Relaxed structures: Hf5N4

In Hf5N4, one N atom in 16 (site 2 of 2) was replaced by C or O. All runs used one cell of 36 atoms, in which the atoms and the lattice relaxed.

Hf5N4 (R-3m), relaxed in r2SCAN:
{"group": "R-3m", "cell": {"a": 3.189, "c": 39.401}, "sites": [["Hf", "3a", 0, 0, 0], ["Hf", "6c", 0, 0, 0.1996], ["Hf", "6c", 0, 0, 0.401], ["N", "6c", 0, 0, 0.0986], ["N", "6c", 0, 0, 0.3]]}

Hf5N4 (R-3m), relaxed in r2SCAN+rVV10:
{"group": "R-3m", "cell": {"a": 3.181, "c": 39.302}, "sites": [["Hf", "3a", 0, 0, 0], ["Hf", "6c", 0, 0, 0.1996], ["Hf", "6c", 0, 0, 0.401], ["N", "6c", 0, 0, 0.0987], ["N", "6c", 0, 0, 0.3]]}

Hf5N4 (R-3m), relaxed in HSE06:
{"group": "R-3m", "cell": {"a": 3.189, "c": 39.363}, "sites": [["Hf", "3a", 0, 0, 0], ["Hf", "6c", 0, 0, 0.1998], ["Hf", "6c", 0, 0, 0.401], ["N", "6c", 0, 0, 0.0986], ["N", "6c", 0, 0, 0.3001]]}

C substituting for N (site 2 of 2) in Hf5N4 (R-3m), 1 in 16, relaxed in r2SCAN:
{"group": "R3m", "cell": {"a": 6.391, "c": 39.425}, "sites": [["C", "3a", 0, 0, 0.3002], ["Hf", "3a", 0, 0, 0.0001], ["Hf", "3a", 0, 0, 0.1997], ["Hf", "3a", 0, 0, 0.4009], ["Hf", "3a", 0, 0, 0.5989], ["Hf", "3a", 0, 0, 0.8002], ["Hf", "9b", 0.0003, 0.5002, 0.8003], ["Hf", "9b", 0.0032, 0.5016, 0.9998], ["Hf", "9b", 0.1668, 0.3337, 0.7346], ["Hf", "9b", 0.1669, 0.3338, 0.5329], ["Hf", "9b", 0.1678, 0.3357, 0.9325], ["N", "3a", 0, 0, 0.0987], ["N", "3a", 0, 0, 0.7002], ["N", "3a", 0, 0, 0.901], ["N", "9b", 0.0002, 0.5001, 0.0986], ["N", "9b", 0.0003, 0.5002, 0.3002], ["N", "9b", 0.0018, 0.5009, 0.7001], ["N", "9b", 0.1677, 0.3353, 0.2345]]}

C substituting for N (site 2 of 2) in Hf5N4 (R-3m), 1 in 16, relaxed in PBEsol:
{"group": "R3m", "cell": {"a": 6.356, "c": 39.14}, "sites": [["C", "3a", 0, 0, 0.3001], ["Hf", "3a", 0, 0, 0.0001], ["Hf", "3a", 0, 0, 0.2001], ["Hf", "3a", 0, 0, 0.4009], ["Hf", "3a", 0, 0, 0.5989], ["Hf", "3a", 0, 0, 0.7999], ["Hf", "9b", 0.0003, 0.5001, 0.8], ["Hf", "9b", 0.0024, 0.5012, 0.9998], ["Hf", "9b", 0.1668, 0.3336, 0.5332], ["Hf", "9b", 0.1669, 0.3337, 0.7346], ["Hf", "9b", 0.1674, 0.3348, 0.9324], ["N", "3a", 0, 0, 0.0994], ["N", "3a", 0, 0, 0.7003], ["N", "3a", 0, 0, 0.9002], ["N", "9b", 0.0002, 0.5001, 0.0993], ["N", "9b", 0.0003, 0.5002, 0.3001], ["N", "9b", 0.0014, 0.5007, 0.7001], ["N", "9b", 0.1674, 0.3347, 0.2338]]}

C substituting for N (site 2 of 2) in Hf5N4 (R-3m), 1 in 16, relaxed in r2SCAN+rVV10:
{"group": "R3m", "cell": {"a": 6.374, "c": 39.326}, "sites": [["C", "3a", 0, 0, 0.6998], ["Hf", "3a", 0, 0, 0.1997], ["Hf", "3a", 0, 0, 0.4011], ["Hf", "3a", 0, 0, 0.5991], ["Hf", "3a", 0, 0, 0.8003], ["Hf", "3a", 0, 0, 0.9999], ["Hf", "9b", 0.0003, 0.5002, 0.5988], ["Hf", "9b", 0.0005, 0.5002, 0.8005], ["Hf", "9b", 0.0022, 0.5011, 0.4008], ["Hf", "9b", 0.1668, 0.3337, 0.533], ["Hf", "9b", 0.1682, 0.3363, 0.3335], ["N", "3a", 0, 0, 0.0991], ["N", "3a", 0, 0, 0.2997], ["N", "3a", 0, 0, 0.9012], ["N", "9b", 0.002, 0.501, 0.0989], ["N", "9b", 0.1668, 0.3336, 0.2347], ["N", "9b", 0.1668, 0.3337, 0.0332], ["N", "9b", 0.1676, 0.3351, 0.6332]]}

C substituting for N (site 2 of 2) in Hf5N4 (R-3m), 1 in 16, relaxed in HSE06:
{"group": "R3m", "cell": {"a": 6.39, "c": 39.388}, "sites": [["C", "3a", 0, 0, 0.3003], ["Hf", "3a", 0, 0, 0.0001], ["Hf", "3a", 0, 0, 0.1999], ["Hf", "3a", 0, 0, 0.4009], ["Hf", "3a", 0, 0, 0.5989], ["Hf", "3a", 0, 0, 0.8001], ["Hf", "9b", 0.0005, 0.5003, 0.8001], ["Hf", "9b", 0.0031, 0.5015, 0.9998], ["Hf", "9b", 0.1669, 0.3337, 0.7346], ["Hf", "9b", 0.1671, 0.3341, 0.533], ["Hf", "9b", 0.1678, 0.3356, 0.9325], ["N", "3a", 0, 0, 0.0987], ["N", "3a", 0, 0, 0.7002], ["N", "3a", 0, 0, 0.901], ["N", "9b", 0.0003, 0.5001, 0.3002], ["N", "9b", 0.0003, 0.5001, 0.0986], ["N", "9b", 0.0019, 0.5009, 0.7001], ["N", "9b", 0.1678, 0.3356, 0.2345]]}

O substituting for N (site 2 of 2) in Hf5N4 (R-3m), 1 in 16, relaxed in r2SCAN:
{"group": "R3m", "cell": {"a": 6.382, "c": 39.418}, "sites": [["Hf", "3a", 0, 0, 0.1998], ["Hf", "3a", 0, 0, 0.4003], ["Hf", "3a", 0, 0, 0.599], ["Hf", "3a", 0, 0, 0.8006], ["Hf", "3a", 0, 0, 0], ["Hf", "9b", 0.0001, 0.5, 0.1995], ["Hf", "9b", 0.0175, 0.5087, 0.9994], ["Hf", "9b", 0.1671, 0.3342, 0.1336], ["Hf", "9b", 0.1672, 0.3344, 0.9325], ["Hf", "9b", 0.1709, 0.3418, 0.735], ["N", "3a", 0, 0, 0.0994], ["N", "3a", 0, 0, 0.2983], ["N", "3a", 0, 0, 0.9017], ["N", "9b", 0.0029, 0.5015, 0.3004], ["N", "9b", 0.0054, 0.5027, 0.7005], ["N", "9b", 0.1669, 0.3338, 0.2346], ["N", "9b", 0.1675, 0.3349, 0.4315], ["O", "3a", 0, 0, 0.6997]]}

O substituting for N (site 2 of 2) in Hf5N4 (R-3m), 1 in 16, relaxed in PBEsol:
{"group": "R3m", "cell": {"a": 6.347, "c": 39.125}, "sites": [["Hf", "3a", 0, 0, 0.1999], ["Hf", "3a", 0, 0, 0.4011], ["Hf", "3a", 0, 0, 0.5993], ["Hf", "3a", 0, 0, 0.7998], ["Hf", "3a", 0, 0, 0], ["Hf", "9b", 0.0001, 0.5, 0.8001], ["Hf", "9b", 0.0007, 0.5003, 0.4008], ["Hf", "9b", 0.0009, 0.5004, 0.2], ["Hf", "9b", 0.0082, 0.5041, 0.5984], ["Hf", "9b", 0.173, 0.3459, 0.3339], ["N", "3a", 0, 0, 0.099], ["N", "3a", 0, 0, 0.701], ["N", "3a", 0, 0, 0.9001], ["N", "9b", 0.0003, 0.5001, 0.0994], ["N", "9b", 0.0013, 0.5007, 0.901], ["N", "9b", 0.1678, 0.3356, 0.0331], ["N", "9b", 0.1678, 0.3357, 0.6331], ["O", "3a", 0, 0, 0.3001]]}

O substituting for N (site 2 of 2) in Hf5N4 (R-3m), 1 in 16, relaxed in r2SCAN+rVV10:
{"group": "R3m", "cell": {"a": 6.365, "c": 39.317}, "sites": [["Hf", "3a", 0, 0, 0], ["Hf", "3a", 0, 0, 0.1994], ["Hf", "3a", 0, 0, 0.401], ["Hf", "3a", 0, 0, 0.5997], ["Hf", "3a", 0, 0, 0.8002], ["Hf", "9b", 0.0008, 0.5004, 0.1997], ["Hf", "9b", 0.001, 0.5005, 0.4008], ["Hf", "9b", 0.0083, 0.5041, 0.5983], ["Hf", "9b", 0.1667, 0.3334, 0.1338], ["Hf", "9b", 0.1751, 0.3502, 0.3339], ["N", "3a", 0, 0, 0.0984], ["N", "3a", 0, 0, 0.7017], ["N", "3a", 0, 0, 0.9006], ["N", "9b", 0.0004, 0.5002, 0.0988], ["N", "9b", 0.0014, 0.5007, 0.9017], ["N", "9b", 0.1681, 0.3363, 0.033], ["N", "9b", 0.1693, 0.3386, 0.6329], ["O", "3a", 0, 0, 0.3003]]}

O substituting for N (site 2 of 2) in Hf5N4 (R-3m), 1 in 16, relaxed in HSE06:
{"group": "R3m", "cell": {"a": 6.382, "c": 39.378}, "sites": [["Hf", "3a", 0, 0, 0], ["Hf", "3a", 0, 0, 0.2], ["Hf", "3a", 0, 0, 0.4003], ["Hf", "3a", 0, 0, 0.599], ["Hf", "3a", 0, 0, 0.8006], ["Hf", "9b", 0.0001, 0.5001, 0.1997], ["Hf", "9b", 0.017, 0.5085, 0.9994], ["Hf", "9b", 0.1673, 0.3346, 0.9325], ["Hf", "9b", 0.1673, 0.3347, 0.1334], ["Hf", "9b", 0.171, 0.3421, 0.735], ["N", "3a", 0, 0, 0.0995], ["N", "3a", 0, 0, 0.2985], ["N", "3a", 0, 0, 0.9018], ["N", "9b", 0.0026, 0.5013, 0.3004], ["N", "9b", 0.0051, 0.5025, 0.7004], ["N", "9b", 0.1668, 0.3337, 0.2346], ["N", "9b", 0.1676, 0.3353, 0.4315], ["O", "3a", 0, 0, 0.6997]]}
